Relaxed structures from a DFT study of an adlayer of (CH3)3CN on Mo(111)

They can include metastable forms and reference structures, such as a clean host or a free molecule. Learned potentials proposed many of the starting structures, and made any amorphous part.

A slab (C32H72Mo108N8), relaxed in rev-vdW-DF2 with the first 54 atoms held:
220
Lattice="13.3588 0 0 -6.6794 11.5691 0 0 0 30" pbc="T T F"
Mo 0 2.571 6
Mo 4.453 2.571 6
Mo 8.906 2.571 6
Mo -2.226 6.427 6
Mo 2.227 6.427 6
Mo 6.679 6.427 6
Mo -4.453 10.284 6
Mo 0 10.284 6
Mo 4.453 10.284 6
Mo 2.227 1.286 6.909
Mo 6.679 1.286 6.909
Mo 11.132 1.286 6.909
Mo 0 5.142 6.909
Mo 4.453 5.142 6.909
Mo 8.906 5.142 6.909
Mo -2.226 8.998 6.909
Mo 2.226 8.998 6.909
Mo 6.679 8.998 6.909
Mo 0 0 7.818
Mo 4.453 0 7.818
Mo 8.906 0 7.818
Mo -2.227 3.856 7.818
Mo 2.226 3.856 7.818
Mo 6.679 3.856 7.818
Mo -4.453 7.713 7.818
Mo 0 7.713 7.818
Mo 4.453 7.713 7.818
Mo 0 2.571 8.727
Mo 4.453 2.571 8.727
Mo 8.906 2.571 8.727
Mo -2.226 6.427 8.727
Mo 2.227 6.427 8.727
Mo 6.679 6.427 8.727
Mo -4.453 10.284 8.727
Mo 0 10.284 8.727
Mo 4.453 10.284 8.727
Mo 2.227 1.286 9.636
Mo 6.679 1.286 9.636
Mo 11.132 1.286 9.636
Mo 0 5.142 9.636
Mo 4.453 5.142 9.636
Mo 8.906 5.142 9.636
Mo -2.226 8.998 9.636
Mo 2.226 8.998 9.636
Mo 6.679 8.998 9.636
Mo 0 0 10.545
Mo 4.453 0 10.545
Mo 8.906 0 10.545
Mo -2.227 3.856 10.545
Mo 2.226 3.856 10.545
Mo 6.679 3.856 10.545
Mo -4.453 7.713 10.545
Mo 0 7.713 10.545
Mo 4.453 7.713 10.545
Mo 6.68 6.422 11.443
Mo 4.464 10.278 11.443
Mo -0.008 2.599 11.476
Mo 4.451 2.558 11.467
Mo 8.916 2.559 11.455
Mo -2.209 6.432 11.478
Mo 2.204 6.444 11.464
Mo -4.45 10.294 11.494
Mo -0.011 10.268 11.486
Mo 11.158 1.31 12.317
Mo 8.931 5.135 12.337
Mo 6.675 1.249 12.39
Mo 2.21 1.289 12.386
Mo -0.018 5.143 12.383
Mo 4.462 5.13 12.37
Mo -2.236 8.988 12.425
Mo 2.198 8.995 12.376
Mo 6.717 9.001 12.381
Mo 6.716 3.854 13.245
Mo 4.444 7.7 13.234
Mo -0.014 0.046 13.285
Mo -2.24 3.903 13.347
Mo 2.198 3.935 13.286
Mo 8.886 7.676 13.274
Mo -2.248 11.545 13.303
Mo 2.267 11.526 13.299
Mo 0.005 7.718 13.381
Mo 8.909 2.518 14.103
Mo 4.501 10.254 14.066
Mo 4.451 2.571 14.194
Mo 0.022 2.664 14.249
Mo -2.253 6.404 14.247
Mo 2.218 6.386 14.175
Mo 6.746 6.404 14.176
Mo -4.533 10.264 14.433
Mo 0.048 10.312 14.385
Mo 6.757 1.296 14.987
Mo 11.148 1.388 14.983
Mo 2.232 1.571 15.001
Mo 4.504 5.092 14.977
Mo 6.658 8.9 15
Mo 8.872 5.228 15.079
Mo -2.414 8.834 15.092
Mo 0.028 5.172 15.22
Mo 2.306 8.987 15.161
Mo 6.853 3.714 15.725
Mo 4.505 7.676 15.732
Mo -2.369 11.42 15.691
Mo 2.648 11.451 15.833
Mo 13.174 0.01 15.862
Mo 10.769 3.81 15.922
Mo -0.055 7.797 15.94
N -4.636 11.515 16.191
Mo 2.629 3.856 16.252
Mo 8.857 7.702 16.304
N -0.936 9.779 16.265
N 11.222 0.275 16.844
N 8.631 4.053 16.828
N 3.068 8.555 16.93
H -0.021 1.656 17.028
N 0.01 6.117 16.986
H 6.711 10.084 17.108
H 4.368 6.281 17.271
H 6.836 0.368 17.466
H 5.808 4.326 17.473
C 1.58 0.074 17.613
H -0.157 3.673 17.592
H 6.761 5.86 17.611
H 5.767 8.286 17.571
H 5.091 0.521 17.748
H 8.716 0.703 17.683
H 1.473 2.216 17.681
H 10.058 2.66 17.664
H 1.403 9.906 17.655
C -0.734 10.027 17.735
C 0.775 1.374 17.77
H -2.301 4.868 17.75
H 11.867 2.58 17.876
H 4.947 9.853 17.861
C -5.968 10.458 17.941
H 7.142 2.12 18.004
C 6.626 4.858 18.042
H -5.371 9.545 18.041
C -0.689 11.515 18.029
N 3.066 3.716 18.054
H -2.36 6.579 18.119
H 0.65 8.375 18.073
H -2.8 9.365 18.109
C 10.845 0.747 18.246
H 3.276 1.165 18.185
C 7.971 4.121 18.174
H 2.899 6.14 18.207
C 3.846 6.687 18.186
N -4.513 7.83 18.182
C 3.667 8.189 18.231
C 5.044 8.832 18.232
C 0.579 9.47 18.207
H 2.811 10.699 18.21
C 10.9 2.259 18.267
C -0.364 5.649 18.327
C 9.432 0.206 18.39
C -1.867 5.646 18.413
C 2.771 0.252 18.52
C 0.094 4.224 18.508
H -1.567 8.209 18.456
C -1.79 9.277 18.516
H -3.24 10.969 18.461
H 1.179 4.193 18.601
H 5.116 2.509 18.696
C 7.686 2.736 18.731
H 0.302 1.393 18.752
H 6.758 10.639 18.806
H 9.06 5.798 18.852
H 8.617 2.251 19.007
H 6.168 4.932 19.038
H 4.504 6.381 18.997
H 6.139 0.128 19.107
C 8.77 4.821 19.234
H 5.507 8.813 19.224
H 10.803 2.683 19.278
H 0.69 9.665 19.284
H 8.967 0.355 19.377
H -0.378 3.759 19.387
H -2.148 5.363 19.428
H 6.877 6.822 19.444
C 3.348 3.48 19.507
H 9.649 4.234 19.51
C 0.207 6.418 19.529
H 1.298 6.444 19.456
C 11.544 0.265 19.553
H 2.464 0.377 19.564
C 4.575 2.546 19.644
H 7.088 2.819 19.646
H -0.179 7.435 19.645
C 3.02 8.538 19.597
H -1.757 9.584 19.573
H 12.551 0.656 19.714
C 8.751 7.964 19.707
H 2.028 8.112 19.735
H 4.882 10.749 19.672
H 1.591 2.12 19.829
H 2.97 9.614 19.794
H 4.304 1.525 19.93
H -5.345 10.066 20.015
H 8.156 4.934 20.138
H 4.681 5.132 20.192
C 7.39 7.396 20.215
H -2.472 7.64 20.217
H -3.589 9.879 20.227
C 2.172 2.876 20.347
H 2.933 5.509 20.328
C -4.558 9.392 20.344
H 10.934 0.664 20.38
H 5.254 2.922 20.424
C 3.688 4.718 20.391
H -0.051 5.866 20.447
H 3.675 8.1 20.368
H -3.464 6.205 20.525
C -3.458 7.291 20.531
H 6.725 8.213 20.527
H 1.484 3.658 20.69
H 7.534 6.755 21.098
H 2.612 2.412 21.244
H 3.708 4.364 21.433
H -4.716 9.248 21.423
H -3.588 7.593 21.581

A slab (C32H72Mo108N8), relaxed in rev-vdW-DF2 with the first 54 atoms held:
220
Lattice="13.3588 0 0 -6.6794 11.5691 0 0 0 30" pbc="T T F"
Mo 0 2.571 6
Mo 4.453 2.571 6
Mo 8.906 2.571 6
Mo -2.226 6.427 6
Mo 2.227 6.427 6
Mo 6.679 6.427 6
Mo -4.453 10.284 6
Mo 0 10.284 6
Mo 4.453 10.284 6
Mo 2.227 1.286 6.909
Mo 6.679 1.286 6.909
Mo 11.132 1.286 6.909
Mo 0 5.142 6.909
Mo 4.453 5.142 6.909
Mo 8.906 5.142 6.909
Mo -2.226 8.998 6.909
Mo 2.226 8.998 6.909
Mo 6.679 8.998 6.909
Mo 0 0 7.818
Mo 4.453 0 7.818
Mo 8.906 0 7.818
Mo -2.227 3.856 7.818
Mo 2.226 3.856 7.818
Mo 6.679 3.856 7.818
Mo -4.453 7.713 7.818
Mo 0 7.713 7.818
Mo 4.453 7.713 7.818
Mo 0 2.571 8.727
Mo 4.453 2.571 8.727
Mo 8.906 2.571 8.727
Mo -2.226 6.427 8.727
Mo 2.227 6.427 8.727
Mo 6.679 6.427 8.727
Mo -4.453 10.284 8.727
Mo 0 10.284 8.727
Mo 4.453 10.284 8.727
Mo 2.227 1.286 9.636
Mo 6.679 1.286 9.636
Mo 11.132 1.286 9.636
Mo 0 5.142 9.636
Mo 4.453 5.142 9.636
Mo 8.906 5.142 9.636
Mo -2.226 8.998 9.636
Mo 2.226 8.998 9.636
Mo 6.679 8.998 9.636
Mo 0 0 10.545
Mo 4.453 0 10.545
Mo 8.906 0 10.545
Mo -2.227 3.856 10.545
Mo 2.226 3.856 10.545
Mo 6.679 3.856 10.545
Mo -4.453 7.713 10.545
Mo 0 7.713 10.545
Mo 4.453 7.713 10.545
Mo 4.467 2.574 11.442
Mo -0.013 2.582 11.483
Mo 8.913 2.564 11.469
Mo -2.247 6.418 11.471
Mo 2.219 6.434 11.465
Mo 6.675 6.427 11.478
Mo -4.456 10.276 11.457
Mo 0.015 10.28 11.454
Mo 4.465 10.274 11.47
Mo 6.715 1.277 12.326
Mo 2.235 1.276 12.366
Mo 11.155 1.305 12.358
Mo -0.031 5.132 12.42
Mo 8.884 5.137 12.366
Mo 4.461 5.157 12.36
Mo -2.24 9.009 12.37
Mo 2.236 8.982 12.354
Mo 6.684 8.996 12.39
Mo 2.244 3.879 13.196
Mo -0.007 0.033 13.293
Mo 6.679 3.864 13.321
Mo 11.096 3.866 13.341
Mo -0.048 7.716 13.258
Mo 8.883 7.685 13.287
Mo 2.268 11.526 13.319
Mo -2.169 11.559 13.266
Mo 4.418 7.69 13.352
Mo 4.481 2.634 14.099
Mo 8.909 2.572 14.172
Mo -2.25 6.434 14.242
Mo 2.196 6.44 14.22
Mo 6.681 6.397 14.227
Mo 0.018 10.211 14.211
Mo 4.488 10.3 14.163
Mo -4.417 10.308 14.3
Mo -0.041 2.637 14.466
Mo 6.81 1.212 14.99
Mo 2.404 1.319 14.961
Mo 2.051 8.819 15.036
Mo -2.146 8.978 15.048
Mo 11.088 1.303 15.13
Mo -0.087 5.284 15.091
Mo 6.572 8.968 15.067
Mo 8.82 5.096 15.228
Mo 4.497 5.196 15.204
Mo 2.25 3.878 15.62
Mo 0.232 0.081 15.726
Mo 8.774 7.766 15.698
Mo 4.63 0.265 15.769
Mo 6.532 3.543 15.885
Mo 11.008 3.912 15.888
Mo 2.564 11.254 15.934
Mo 4.476 7.783 16.054
Mo -0.205 7.787 16.302
N -5.246 9.886 16.279
N 1.042 2.207 16.407
N 3.167 9.29 16.681
H -2.603 9.793 16.799
N 5.798 1.679 16.856
N 10.514 0.757 16.998
H 1.541 5.163 17.015
H 3.593 3.469 17.093
N 9.479 4.626 17.06
N 4.71 6.115 17.078
H -3.094 8.021 17.107
H -0.145 10.753 17.319
H 3.251 1.78 17.447
H -1.178 2.812 17.436
H -0.091 4.456 17.364
C -3.224 9.086 17.445
H 5.852 11.032 17.504
H 3.203 0.079 17.55
C -4.571 9.795 17.61
H -0.054 1.103 17.693
C 0.978 4.398 17.664
H 6.852 4.804 17.657
H 8.281 1.216 17.794
C 2.973 2.785 17.757
C 1.452 2.923 17.752
H 5.41 3.654 17.776
H 10.425 2.971 17.93
H 7.754 6.24 18.04
H 3.116 6.947 18.013
H -1.763 10.987 18.048
C 12.608 0.38 18.131
H -2.084 6.32 18.123
H 7.325 8.324 18.126
H 1.584 0.219 18.197
C 11.241 1.058 18.236
C 6.154 1.153 18.212
C 11.406 2.561 18.197
H -4.123 7.167 18.217
N -0.414 7.932 18.153
H 5.186 8.598 18.21
C 3.075 9.102 18.156
C -4.22 11.145 18.188
H 2.338 11.122 18.225
C -0.696 11.216 18.151
C 5.97 4.477 18.254
H 1.52 7.615 18.324
H -2.645 9.066 18.365
H 1.118 9.818 18.404
C 7.561 1.59 18.534
H 7.624 2.677 18.473
C 9.524 5.078 18.469
C 5.039 5.651 18.469
H 4.8 10.285 18.474
H -1.702 4.68 18.599
H 1.069 4.9 18.631
C 8.68 6.321 18.613
C 2.58 7.728 18.553
C 7.845 9.15 18.617
H 3.383 2.969 18.744
H 2.968 4.906 18.708
C 4.475 9.288 18.696
C 2.119 10.144 18.672
C -2.408 5.49 18.764
H 7.086 9.869 18.938
H 13.016 0.071 19.103
H 6.474 7.25 19.057
H -0.41 10.732 19.087
C 1.056 2.466 19.203
H -1.667 2.991 19.161
H 6.346 4.083 19.201
H -3.811 11.044 19.207
H 4.245 1.18 19.344
C 3.828 5.147 19.32
C 5.274 1.538 19.439
H -0.008 2.478 19.426
H 7.851 1.275 19.548
H 1.468 1.491 19.478
C 5.7 6.621 19.473
H -4.983 8.794 19.511
C 10.663 0.76 19.65
H 9.478 3.125 19.586
C 9.09 4.14 19.637
H -0.348 5.632 19.566
H 2.748 7.592 19.629
H 5.258 2.602 19.68
H 8.444 6.545 19.665
H -2.765 7.685 19.673
C -0.518 7.846 19.66
H 9.665 1.173 19.797
H 8.007 4.087 19.757
H -2.33 5.775 19.816
H 4.529 9.126 19.784
H 2.183 10.289 19.756
H 1.53 3.204 19.869
H 4.131 4.263 19.899
H 3.963 11.273 19.915
H 4.958 7.256 19.955
H 3.512 5.893 20.053
C -0.022 6.464 20.178
H 1.075 6.453 20.213
C -1.946 8.162 20.206
H -2.112 9.252 20.207
H 5.71 1.024 20.312
H 6.157 6.009 20.268
H 11.334 1.254 20.372
H 1.394 8.646 20.492
H 0.089 9.861 20.459
H 9.48 4.591 20.563
C 0.32 8.798 20.578
H -0.384 6.295 21.206
H -2.003 7.837 21.257
H 0.043 8.534 21.611

A slab (C36H81Mo108N9), relaxed in rev-vdW-DF2 with the first 54 atoms held:
234
Lattice="13.3588 0 0 -6.6794 11.5691 0 0 0 30" pbc="T T F"
Mo 0 2.571 6
Mo 4.453 2.571 6
Mo 8.906 2.571 6
Mo -2.226 6.427 6
Mo 2.227 6.427 6
Mo 6.679 6.427 6
Mo -4.453 10.284 6
Mo 0 10.284 6
Mo 4.453 10.284 6
Mo 2.227 1.286 6.909
Mo 6.679 1.286 6.909
Mo 11.132 1.286 6.909
Mo 0 5.142 6.909
Mo 4.453 5.142 6.909
Mo 8.906 5.142 6.909
Mo -2.226 8.998 6.909
Mo 2.226 8.998 6.909
Mo 6.679 8.998 6.909
Mo 0 0 7.818
Mo 4.453 0 7.818
Mo 8.906 0 7.818
Mo -2.227 3.856 7.818
Mo 2.226 3.856 7.818
Mo 6.679 3.856 7.818
Mo -4.453 7.713 7.818
Mo 0 7.713 7.818
Mo 4.453 7.713 7.818
Mo 0 2.571 8.727
Mo 4.453 2.571 8.727
Mo 8.906 2.571 8.727
Mo -2.226 6.427 8.727
Mo 2.227 6.427 8.727
Mo 6.679 6.427 8.727
Mo -4.453 10.284 8.727
Mo 0 10.284 8.727
Mo 4.453 10.284 8.727
Mo 2.227 1.286 9.636
Mo 6.679 1.286 9.636
Mo 11.132 1.286 9.636
Mo 0 5.142 9.636
Mo 4.453 5.142 9.636
Mo 8.906 5.142 9.636
Mo -2.226 8.998 9.636
Mo 2.226 8.998 9.636
Mo 6.679 8.998 9.636
Mo 0 0 10.545
Mo 4.453 0 10.545
Mo 8.906 0 10.545
Mo -2.227 3.856 10.545
Mo 2.226 3.856 10.545
Mo 6.679 3.856 10.545
Mo -4.453 7.713 10.545
Mo 0 7.713 10.545
Mo 4.453 7.713 10.545
Mo 0 2.569 11.458
Mo 4.456 2.575 11.463
Mo 8.903 2.568 11.46
Mo -2.223 6.432 11.463
Mo 2.223 6.424 11.46
Mo 6.679 6.426 11.458
Mo -4.456 10.281 11.46
Mo 0 10.282 11.458
Mo 4.456 10.288 11.463
Mo 2.226 1.294 12.379
Mo 6.681 1.273 12.397
Mo 11.131 1.307 12.365
Mo 0.002 5.129 12.397
Mo 4.452 5.164 12.365
Mo 8.905 5.15 12.379
Mo -2.228 9.02 12.365
Mo 2.226 9.007 12.379
Mo 6.681 8.986 12.397
Mo 13.354 0.006 13.206
Mo 6.675 3.862 13.206
Mo -0.005 7.719 13.206
Mo 2.232 3.849 13.299
Mo 11.138 3.835 13.262
Mo -4.447 7.705 13.299
Mo 4.459 7.692 13.262
Mo -2.221 11.548 13.262
Mo 2.232 11.561 13.299
Mo 8.917 2.536 14.223
Mo 4.425 2.589 14.218
Mo -2.255 6.445 14.218
Mo 2.238 6.392 14.223
Mo -4.441 10.249 14.223
Mo 4.425 10.302 14.218
Mo -0.017 2.651 14.301
Mo 6.662 6.508 14.301
Mo -0.017 10.364 14.301
Mo 2.339 1.249 15
Mo 9.018 5.106 15
Mo 2.339 8.962 15
Mo 6.634 1.323 15.074
Mo 11.013 1.322 15.063
Mo -0.045 5.179 15.074
Mo 4.333 5.179 15.063
Mo -2.346 9.035 15.063
Mo 6.634 9.036 15.074
Mo 6.669 3.823 15.637
Mo -0.01 7.68 15.637
Mo 6.67 11.536 15.637
Mo 4.413 0.169 16.116
Mo -2.267 4.025 16.116
Mo 4.413 7.882 16.116
N 0.824 2.091 16.169
Mo 2.153 3.83 16.238
N 7.503 5.948 16.169
Mo 8.832 7.686 16.238
N 0.824 9.804 16.169
Mo 2.153 11.542 16.238
H 11.717 0.014 16.73
H 5.038 3.871 16.73
H -1.642 7.727 16.73
H 11.378 1.9 16.991
H 4.699 5.757 16.991
H -1.98 9.613 16.991
C 12.071 1.018 17.237
C 5.392 4.874 17.237
C -1.288 8.73 17.237
H 7.64 3.198 17.272
H 0.96 7.054 17.272
H -5.719 10.91 17.272
C 0.192 1.51 17.399
C 6.871 5.366 17.399
C 0.192 9.223 17.399
C 1 0.317 17.858
N 4.395 0.348 17.937
H 2.069 0.556 17.881
N -2.284 4.204 17.937
C 7.68 4.174 17.858
H 8.748 4.413 17.881
C 1 8.03 17.858
N 4.395 8.06 17.937
H 2.069 8.269 17.881
N 9.23 0.24 17.987
N 2.551 4.097 17.987
N -4.129 7.954 17.987
H 11.735 0.727 18.228
H -0.414 3.361 18.231
H 5.056 4.583 18.228
H 6.265 7.218 18.231
H -1.623 8.439 18.228
H -0.414 11.074 18.231
H 5.738 2.365 18.418
H -0.942 6.221 18.417
H 5.738 10.078 18.418
C 0.169 2.488 18.529
C 6.848 6.344 18.529
C 0.169 10.201 18.529
H 4.067 2.884 18.624
H -2.612 6.739 18.623
H 4.068 10.596 18.624
H 8.623 2.565 18.703
H 1.195 2.778 18.715
H 1.942 6.422 18.704
H 7.874 6.635 18.715
H -4.737 10.278 18.705
H 1.195 10.491 18.715
H 0.616 0.044 18.845
H 7.276 1.438 18.764
H 7.296 3.901 18.845
H 0.596 5.295 18.765
H 0.616 7.757 18.845
H 7.275 9.152 18.766
H 10.749 2.249 19.105
C 4.888 2.344 19.105
H 4.069 6.106 19.105
C -1.792 6.2 19.104
H -2.61 9.962 19.105
C 4.888 10.056 19.105
C 4.462 0.9 19.318
C 8.148 1.804 19.306
C -2.217 4.756 19.318
C 1.468 5.66 19.307
C 4.462 8.613 19.318
C -5.211 9.517 19.308
C 9.206 0.737 19.402
H -0.265 2.019 19.418
C 2.526 4.593 19.403
H 6.415 5.875 19.418
C -4.153 8.45 19.403
H -0.265 9.731 19.418
H 2.37 1.483 19.549
H 9.049 5.34 19.549
H 2.37 9.196 19.548
C 10.477 1.476 19.83
C 3.797 5.333 19.83
C -2.881 9.189 19.83
C 3.104 0.844 20.032
H 11.325 0.81 20.026
H 4.645 4.668 20.026
C 9.783 4.699 20.031
H -2.034 8.524 20.026
C 3.103 8.557 20.031
H 6.481 0.348 20.097
H 5.175 2.82 20.055
H 9.399 3.684 20.07
H -0.198 4.204 20.097
H -1.504 6.676 20.055
H 2.719 7.541 20.07
H 6.481 8.06 20.098
H 5.175 10.532 20.056
H -3.96 11.397 20.07
H 7.851 2.225 20.281
H 1.172 6.081 20.283
H -5.507 9.937 20.284
C 5.438 0.313 20.384
C -1.241 4.169 20.384
C 5.438 8.025 20.385
H 1.422 2.984 20.572
C 2.252 3.687 20.637
H 8.101 6.841 20.572
C 8.932 7.543 20.637
H 1.422 10.697 20.572
C 2.252 11.399 20.637
H -1.487 3.154 20.703
H 5.193 7.01 20.703
H -1.486 10.867 20.703
H 10.25 1.967 20.788
H 3.57 5.824 20.787
H -3.108 9.68 20.788
H 3.151 3.145 20.938
H -3.529 7 20.937
H 3.15 10.858 20.939
H 3.221 1.182 21.07
H 9.9 5.038 21.069
H 3.22 8.895 21.069
H 5.332 0.96 21.269
H -1.348 4.816 21.269
H 5.331 8.672 21.269
H 8.692 0.529 21.454
H 2.013 4.385 21.455
H -4.665 8.241 21.455

A slab (C36H81Mo108N9), relaxed in rev-vdW-DF2 with the first 54 atoms held:
234
Lattice="13.3588 0 0 -6.6794 11.5691 0 0 0 30" pbc="T T F"
Mo 0 2.571 6
Mo 4.453 2.571 6
Mo 8.906 2.571 6
Mo -2.226 6.427 6
Mo 2.227 6.427 6
Mo 6.679 6.427 6
Mo -4.453 10.284 6
Mo 0 10.284 6
Mo 4.453 10.284 6
Mo 2.227 1.286 6.909
Mo 6.679 1.286 6.909
Mo 11.132 1.286 6.909
Mo 0 5.142 6.909
Mo 4.453 5.142 6.909
Mo 8.906 5.142 6.909
Mo -2.226 8.998 6.909
Mo 2.226 8.998 6.909
Mo 6.679 8.998 6.909
Mo 0 0 7.818
Mo 4.453 0 7.818
Mo 8.906 0 7.818
Mo -2.227 3.856 7.818
Mo 2.226 3.856 7.818
Mo 6.679 3.856 7.818
Mo -4.453 7.713 7.818
Mo 0 7.713 7.818
Mo 4.453 7.713 7.818
Mo 0 2.571 8.727
Mo 4.453 2.571 8.727
Mo 8.906 2.571 8.727
Mo -2.226 6.427 8.727
Mo 2.227 6.427 8.727
Mo 6.679 6.427 8.727
Mo -4.453 10.284 8.727
Mo 0 10.284 8.727
Mo 4.453 10.284 8.727
Mo 2.227 1.286 9.636
Mo 6.679 1.286 9.636
Mo 11.132 1.286 9.636
Mo 0 5.142 9.636
Mo 4.453 5.142 9.636
Mo 8.906 5.142 9.636
Mo -2.226 8.998 9.636
Mo 2.226 8.998 9.636
Mo 6.679 8.998 9.636
Mo 0 0 10.545
Mo 4.453 0 10.545
Mo 8.906 0 10.545
Mo -2.227 3.856 10.545
Mo 2.226 3.856 10.545
Mo 6.679 3.856 10.545
Mo -4.453 7.713 10.545
Mo 0 7.713 10.545
Mo 4.453 7.713 10.545
Mo 0 2.568 11.458
Mo 4.456 2.574 11.463
Mo 8.902 2.567 11.46
Mo -2.224 6.431 11.463
Mo 2.223 6.423 11.46
Mo 6.679 6.425 11.458
Mo -4.457 10.28 11.46
Mo -0.001 10.281 11.458
Mo 4.456 10.287 11.463
Mo 2.225 1.292 12.378
Mo 6.681 1.271 12.397
Mo 11.131 1.306 12.365
Mo 0.001 5.127 12.397
Mo 8.905 5.149 12.378
Mo 4.451 5.162 12.365
Mo -2.228 9.019 12.365
Mo 2.225 9.005 12.378
Mo 6.681 8.984 12.397
Mo 13.353 0.004 13.205
Mo 6.673 3.86 13.205
Mo -0.006 7.716 13.205
Mo 2.231 3.846 13.299
Mo 11.137 3.833 13.262
Mo -4.448 7.703 13.298
Mo 4.458 7.689 13.261
Mo -2.222 11.545 13.262
Mo 2.231 11.559 13.298
Mo 8.916 2.533 14.223
Mo 4.423 2.586 14.217
Mo -2.256 6.443 14.217
Mo 2.237 6.39 14.223
Mo -4.443 10.246 14.223
Mo 4.423 10.299 14.217
Mo -0.018 2.648 14.301
Mo 6.661 6.504 14.301
Mo -0.018 10.361 14.301
Mo 2.338 1.246 15
Mo 9.017 5.102 14.999
Mo 2.338 8.959 14.999
Mo 6.633 1.319 15.073
Mo 11.011 1.319 15.063
Mo -0.046 5.176 15.073
Mo 4.332 5.175 15.063
Mo -2.347 9.032 15.063
Mo 6.633 9.032 15.073
Mo 6.667 3.819 15.636
Mo -0.012 7.675 15.636
Mo 6.667 11.532 15.636
Mo 4.412 0.164 16.116
Mo -2.268 4.021 16.115
Mo 4.412 7.877 16.114
N 0.821 2.086 16.169
Mo 2.152 3.824 16.237
N 7.501 5.942 16.168
Mo 8.831 7.68 16.237
N 0.821 9.799 16.169
Mo 2.151 11.536 16.237
H 11.715 0.008 16.73
H 5.035 3.863 16.729
H -1.643 7.72 16.731
H 11.376 1.894 16.991
H 4.696 5.749 16.992
H -1.983 9.606 16.992
C 12.068 1.011 17.236
C 5.389 4.866 17.236
C -1.29 8.723 17.237
H 7.636 3.187 17.268
H 0.958 7.045 17.269
H -5.723 10.902 17.269
C 0.19 1.503 17.399
C 6.869 5.358 17.398
C 0.19 9.215 17.399
C 0.998 0.308 17.856
N 4.394 0.34 17.937
H 2.066 0.547 17.878
N -2.285 4.197 17.936
C 7.677 4.163 17.855
H 8.746 4.401 17.878
C 0.999 8.02 17.856
N 4.395 8.053 17.935
H 2.067 8.259 17.878
N 9.227 0.232 17.986
N 2.549 4.088 17.986
N -4.131 7.944 17.986
H 11.733 0.72 18.227
H -0.419 3.352 18.234
H 5.053 4.574 18.227
H 6.26 7.206 18.233
H -1.625 8.432 18.228
H -0.419 11.063 18.235
H 5.737 2.357 18.422
H -0.943 6.214 18.422
H 5.735 10.071 18.417
C 0.167 2.479 18.53
C 6.846 6.334 18.529
C 0.167 10.191 18.531
H 4.067 2.875 18.627
H -2.613 6.732 18.626
H 4.065 10.588 18.623
H 8.607 2.551 18.704
H 1.192 2.772 18.714
H 1.937 6.41 18.703
H 7.871 6.627 18.713
H -4.744 10.267 18.702
H 1.193 10.483 18.715
H 0.613 0.035 18.842
H 7.267 1.418 18.768
H 7.292 3.89 18.841
H 0.592 5.281 18.767
H 0.614 7.747 18.842
H 7.27 9.138 18.764
H 10.739 2.243 19.1
C 4.886 2.334 19.108
H 4.066 6.096 19.104
C -1.794 6.191 19.107
H -2.616 9.953 19.104
C 4.885 10.049 19.104
C 4.459 0.89 19.319
C 8.137 1.788 19.308
C -2.221 4.748 19.317
C 1.464 5.649 19.307
C 4.46 8.605 19.317
C -5.217 9.505 19.305
C 9.202 0.727 19.402
H -0.265 2.008 19.419
C 2.524 4.584 19.402
H 6.415 5.863 19.419
C -4.157 8.44 19.402
H -0.264 9.719 19.42
H 2.368 1.476 19.543
H 9.047 5.333 19.543
H 2.368 9.186 19.545
C 10.47 1.471 19.827
C 3.795 5.324 19.829
C -2.887 9.181 19.83
C 3.099 0.834 20.027
H 11.32 0.808 20.024
H 4.643 4.659 20.025
C 9.777 4.69 20.026
H -2.039 8.516 20.027
C 3.101 8.546 20.028
H 6.476 0.333 20.104
H 5.172 2.808 20.06
H 9.391 3.675 20.059
H -0.204 4.195 20.101
H -1.509 6.666 20.059
H 2.718 7.53 20.064
H 6.478 8.051 20.098
H 5.173 10.525 20.055
H -3.966 11.388 20.063
H 7.841 2.208 20.284
H 1.169 6.07 20.283
H -5.513 9.926 20.281
C 5.431 0.3 20.387
C -1.248 4.158 20.385
C 5.435 8.016 20.384
H 1.42 2.975 20.571
C 2.251 3.676 20.637
H 8.097 6.83 20.57
C 8.928 7.532 20.636
H 1.423 10.684 20.572
C 2.254 11.387 20.636
H -1.492 3.142 20.7
H 5.189 7.001 20.701
H -1.496 10.854 20.703
H 10.242 1.962 20.784
H 3.568 5.814 20.787
H -3.116 9.672 20.786
H 3.149 3.134 20.936
H -3.532 6.99 20.935
H 3.153 10.846 20.933
H 3.212 1.17 21.067
H 9.89 5.025 21.066
H 3.216 8.882 21.067
H 5.322 0.946 21.273
H -1.358 4.803 21.271
H 5.327 8.663 21.268
H 8.697 0.515 21.456
H 2.013 4.374 21.455
H -4.668 8.23 21.454
